Relaxed structures: Ir(111) on PbO(001) (litharge structure)

The metal film is strained to fit the substrate, and the learned potential PET-MAD placed it. DFT then relaxed the substrate's upper half and the film's two nearest planes, with the rest of the film rigid.

The substrate's slab alone (24 O and 24 Pb atoms), relaxed in r2SCAN+rVV10:
48
Lattice="-7.9578 0 0 -3.9789 -11.9366 0 0 0 27.9444" pbc="T T F"
Pb -7.959 -9.946 5.5
Pb -3.98 -9.946 5.5
Pb -7.959 -5.967 5.5
Pb -3.98 -5.967 5.5
Pb -7.959 -1.988 5.5
Pb -3.98 -1.988 5.5
O -7.959 -11.934 6.695
O -3.981 -11.934 6.695
O -9.949 -9.946 6.697
O -5.97 -9.946 6.697
O -7.96 -7.955 6.695
O -3.981 -7.955 6.695
O -5.97 -5.967 6.697
O -1.992 -5.967 6.697
O -7.959 -3.976 6.695
O -3.981 -3.976 6.695
O -5.97 -1.988 6.697
O -1.992 -1.988 6.697
Pb -9.947 -7.958 7.889
Pb -5.968 -7.958 7.889
Pb -5.968 -3.979 7.889
Pb -1.99 -3.979 7.889
Pb -5.968 0 7.889
Pb -1.99 0 7.889
Pb -7.953 -9.936 10.643
Pb -3.974 -9.942 10.637
Pb -7.953 -5.963 10.648
Pb -3.975 -5.964 10.627
Pb -7.953 -2 10.646
Pb -3.975 -1.996 10.631
O -9.944 -9.941 11.835
O -5.962 -9.941 11.834
O -7.953 -7.952 11.848
O -3.974 -7.953 11.812
O -5.96 -5.963 11.821
O -1.988 -5.963 11.82
O -3.974 -3.979 11.816
O -5.961 -1.997 11.828
O -1.987 -1.996 11.828
O -7.953 0 11.823
O -3.974 0 11.811
O -7.953 -3.98 11.855
Pb -9.95 -7.948 13.021
Pb -5.956 -7.949 13.023
Pb -5.954 -3.982 13.028
Pb -1.994 -3.982 13.026
Pb -5.961 -0.001 13.008
Pb -1.987 -0.001 13.007

The substrate's slab alone (24 O and 24 Pb atoms), relaxed in r2SCAN+rVV10:
48
Lattice="-7.9578 0 0 -3.9789 -11.9366 0 0 0 27.9444" pbc="T T F"
Pb -7.959 -9.946 5.5
Pb -3.98 -9.946 5.5
Pb -7.959 -5.967 5.5
Pb -3.98 -5.967 5.5
Pb -7.959 -1.988 5.5
Pb -3.98 -1.988 5.5
O -7.959 -11.934 6.695
O -3.981 -11.934 6.695
O -9.949 -9.946 6.697
O -5.97 -9.946 6.697
O -7.96 -7.955 6.695
O -3.981 -7.955 6.695
O -5.97 -5.967 6.697
O -1.992 -5.967 6.697
O -7.959 -3.976 6.695
O -3.981 -3.976 6.695
O -5.97 -1.988 6.697
O -1.992 -1.988 6.697
Pb -9.947 -7.958 7.889
Pb -5.968 -7.958 7.889
Pb -5.968 -3.979 7.889
Pb -1.99 -3.979 7.889
Pb -5.968 0 7.889
Pb -1.99 0 7.889
Pb -7.961 -9.949 10.548
Pb -3.982 -9.949 10.548
Pb -7.961 -5.97 10.548
Pb -3.982 -5.97 10.548
Pb -7.961 -1.991 10.548
Pb -3.982 -1.991 10.548
O -9.95 -9.949 11.736
O -5.972 -9.949 11.736
O -7.961 -7.96 11.736
O -3.982 -7.96 11.736
O -5.972 -5.97 11.736
O -1.993 -5.97 11.736
O -7.961 -3.981 11.736
O -3.982 -3.981 11.736
O -5.972 -1.991 11.736
O -1.993 -1.991 11.736
O -3.982 -0.002 11.736
O -0.003 -0.002 11.736
Pb -9.95 -7.96 12.925
Pb -5.972 -7.96 12.925
Pb -5.972 -3.981 12.925
Pb -1.993 -3.981 12.925
Pb -5.972 -0.002 12.925
Pb -1.993 -0.002 12.925

The strained film alone (60 Ir atoms), relaxed in r2SCAN+rVV10:
60
Lattice="-7.9578 0 0 -3.9789 -11.9366 0 0 0 27.9444" pbc="T T F"
Ir -10.563 -10.872 15.192
Ir -7.911 -10.872 15.192
Ir -5.258 -10.872 15.192
Ir -9.237 -8.485 15.192
Ir -6.584 -8.485 15.192
Ir -3.932 -8.485 15.192
Ir -7.911 -6.098 15.192
Ir -5.258 -6.098 15.192
Ir -2.606 -6.098 15.192
Ir -6.584 -3.71 15.192
Ir -3.932 -3.71 15.192
Ir -1.279 -3.71 15.192
Ir -7.911 -1.323 15.192
Ir -5.258 -1.323 15.192
Ir -2.606 -1.323 15.192
Ir -9.238 -11.685 17.372
Ir -6.585 -11.685 17.372
Ir -3.933 -11.685 17.372
Ir -10.564 -9.297 17.372
Ir -7.911 -9.297 17.372
Ir -5.259 -9.297 17.372
Ir -9.238 -6.91 17.372
Ir -6.585 -6.91 17.372
Ir -3.932 -6.91 17.372
Ir -7.911 -4.523 17.372
Ir -5.259 -4.523 17.372
Ir -2.606 -4.523 17.372
Ir -6.585 -2.135 17.372
Ir -3.932 -2.135 17.372
Ir -1.28 -2.135 17.372
Ir -9.238 -10.113 19.55
Ir -6.585 -10.113 19.55
Ir -3.933 -10.113 19.55
Ir -7.912 -7.725 19.55
Ir -5.259 -7.725 19.55
Ir -2.607 -7.725 19.55
Ir -9.238 -5.338 19.55
Ir -6.585 -5.338 19.55
Ir -3.933 -5.338 19.55
Ir -7.912 -2.951 19.55
Ir -5.259 -2.951 19.55
Ir -2.607 -2.951 19.55
Ir -6.585 -0.563 19.55
Ir -3.933 -0.563 19.55
Ir -1.28 -0.563 19.55
Ir -10.564 -10.908 21.764
Ir -7.912 -10.908 21.764
Ir -5.259 -10.908 21.764
Ir -9.238 -8.521 21.764
Ir -6.585 -8.521 21.764
Ir -3.933 -8.521 21.764
Ir -7.912 -6.134 21.764
Ir -5.259 -6.134 21.764
Ir -2.607 -6.134 21.764
Ir -6.585 -3.746 21.764
Ir -3.933 -3.746 21.764
Ir -1.28 -3.746 21.764
Ir -7.912 -1.359 21.764
Ir -5.259 -1.359 21.764
Ir -2.607 -1.359 21.764
